Relaxed structures: Rh4ZnGe2

In Rh4ZnGe2, one Zn atom in 4 was replaced by Li, Cd or In. All runs used one cell of 28 atoms, in which the atoms and the lattice relaxed.

Rh4ZnGe2 (P4/mmm), relaxed in PBEsol:
{"group": "P4/mmm", "cell": {"a": 4.126, "c": 5.812}, "sites": [["Ge", "1b", 0, 0, 0.5], ["Ge", "1c", 0.5, 0.5, 0], ["Rh", "4i", 0, 0.5, 0.2553], ["Zn", "1a", 0, 0, 0]]}

Rh4ZnGe2 (P4/mmm), relaxed in HSE06:
{"group": "P4/mmm", "cell": {"a": 4.129, "c": 5.82}, "sites": [["Ge", "1b", 0, 0, 0.5], ["Ge", "1c", 0.5, 0.5, 0], ["Rh", "4i", 0, 0.5, 0.2553], ["Zn", "1a", 0, 0, 0]]}

Li substituting for Zn in Rh4ZnGe2 (P4/mmm), 1 in 4, relaxed in r2SCAN:
{"group": "I4/mmm", "cell": {"a": 8.258, "c": 11.65}, "sites": [["Ge", "4d", 0, 0.5, 0.25], ["Ge", "4e", 0, 0, 0.2471], ["Ge", "8h", 0.2464, 0.2464, 0], ["Li", "2a", 0, 0, 0], ["Rh", "16n", 0, 0.2494, 0.3726], ["Rh", "16n", 0, 0.2505, 0.1282], ["Zn", "2b", 0, 0, 0.5], ["Zn", "4c", 0, 0.5, 0]]}

Li substituting for Zn in Rh4ZnGe2 (P4/mmm), 1 in 4, relaxed in PBEsol:
{"group": "I4/mmm", "cell": {"a": 8.225, "c": 11.606}, "sites": [["Ge", "4d", 0, 0.5, 0.25], ["Ge", "4e", 0, 0, 0.2472], ["Ge", "8h", 0.2465, 0.2465, 0], ["Li", "2a", 0, 0, 0], ["Rh", "16n", 0, 0.2494, 0.3724], ["Rh", "16n", 0, 0.2504, 0.1283], ["Zn", "2b", 0, 0, 0.5], ["Zn", "4c", 0, 0.5, 0]]}

Li substituting for Zn in Rh4ZnGe2 (P4/mmm), 1 in 4, relaxed in HSE06:
{"group": "I4/mmm", "cell": {"a": 8.229, "c": 11.615}, "sites": [["Ge", "4d", 0, 0.5, 0.25], ["Ge", "4e", 0, 0, 0.2473], ["Ge", "8h", 0.2465, 0.2465, 0], ["Li", "2a", 0, 0, 0], ["Rh", "16n", 0, 0.2496, 0.3722], ["Rh", "16n", 0, 0.2499, 0.128], ["Zn", "2b", 0, 0, 0.5], ["Zn", "4c", 0, 0.5, 0]]}

Cd substituting for Zn in Rh4ZnGe2 (P4/mmm), 1 in 4, relaxed in r2SCAN:
{"group": "I4/mmm", "cell": {"a": 8.326, "c": 11.743}, "sites": [["Cd", "2a", 0, 0, 0], ["Ge", "4d", 0, 0.5, 0.25], ["Ge", "4e", 0, 0, 0.2513], ["Ge", "8h", 0.2488, 0.2488, 0.5], ["Rh", "16n", 0, 0.2491, 0.3735], ["Rh", "16n", 0, 0.2555, 0.1308], ["Zn", "2b", 0, 0, 0.5], ["Zn", "4c", 0, 0.5, 0]]}

Cd substituting for Zn in Rh4ZnGe2 (P4/mmm), 1 in 4, relaxed in PBEsol:
{"group": "I4/mmm", "cell": {"a": 8.291, "c": 11.699}, "sites": [["Cd", "2a", 0, 0, 0], ["Ge", "4d", 0, 0.5, 0.25], ["Ge", "4e", 0, 0, 0.2512], ["Ge", "8h", 0.249, 0.249, 0.5], ["Rh", "16n", 0, 0.2491, 0.3733], ["Rh", "16n", 0, 0.2552, 0.131], ["Zn", "2b", 0, 0, 0.5], ["Zn", "4c", 0, 0.5, 0]]}

Cd substituting for Zn in Rh4ZnGe2 (P4/mmm), 1 in 4, relaxed in HSE06:
{"group": "I4/mmm", "cell": {"a": 8.298, "c": 11.713}, "sites": [["Cd", "2a", 0, 0, 0], ["Ge", "4d", 0, 0.5, 0.25], ["Ge", "4e", 0, 0, 0.2513], ["Ge", "8h", 0.2487, 0.2487, 0.5], ["Rh", "16n", 0, 0.2492, 0.3732], ["Rh", "16n", 0, 0.2551, 0.1309], ["Zn", "2b", 0, 0, 0.5], ["Zn", "4c", 0, 0.5, 0]]}

In substituting for Zn in Rh4ZnGe2 (P4/mmm), 1 in 4, relaxed in r2SCAN:
{"group": "I4/mmm", "cell": {"a": 8.338, "c": 11.739}, "sites": [["Ge", "4d", 0, 0.5, 0.25], ["Ge", "4e", 0, 0, 0.2528], ["Ge", "8h", 0.2468, 0.2468, 0.5], ["In", "2a", 0, 0, 0], ["Rh", "16n", 0, 0.2498, 0.3732], ["Rh", "16n", 0, 0.2541, 0.1296], ["Zn", "2b", 0, 0, 0.5], ["Zn", "4c", 0, 0.5, 0]]}

In substituting for Zn in Rh4ZnGe2 (P4/mmm), 1 in 4, relaxed in PBEsol:
{"group": "I4/mmm", "cell": {"a": 8.304, "c": 11.698}, "sites": [["Ge", "4d", 0, 0.5, 0.25], ["Ge", "4e", 0, 0, 0.2527], ["Ge", "8h", 0.247, 0.247, 0.5], ["In", "2a", 0, 0, 0], ["Rh", "16n", 0, 0.2498, 0.373], ["Rh", "16n", 0, 0.254, 0.1298], ["Zn", "2b", 0, 0, 0.5], ["Zn", "4c", 0, 0.5, 0]]}

In substituting for Zn in Rh4ZnGe2 (P4/mmm), 1 in 4, relaxed in HSE06:
{"group": "I4/mmm", "cell": {"a": 8.31, "c": 11.708}, "sites": [["Ge", "4d", 0, 0.5, 0.25], ["Ge", "4e", 0, 0, 0.2529], ["Ge", "8h", 0.2466, 0.2466, 0.5], ["In", "2a", 0, 0, 0], ["Rh", "16n", 0, 0.2498, 0.3729], ["Rh", "16n", 0, 0.2536, 0.1296], ["Zn", "2b", 0, 0, 0.5], ["Zn", "4c", 0, 0.5, 0]]}
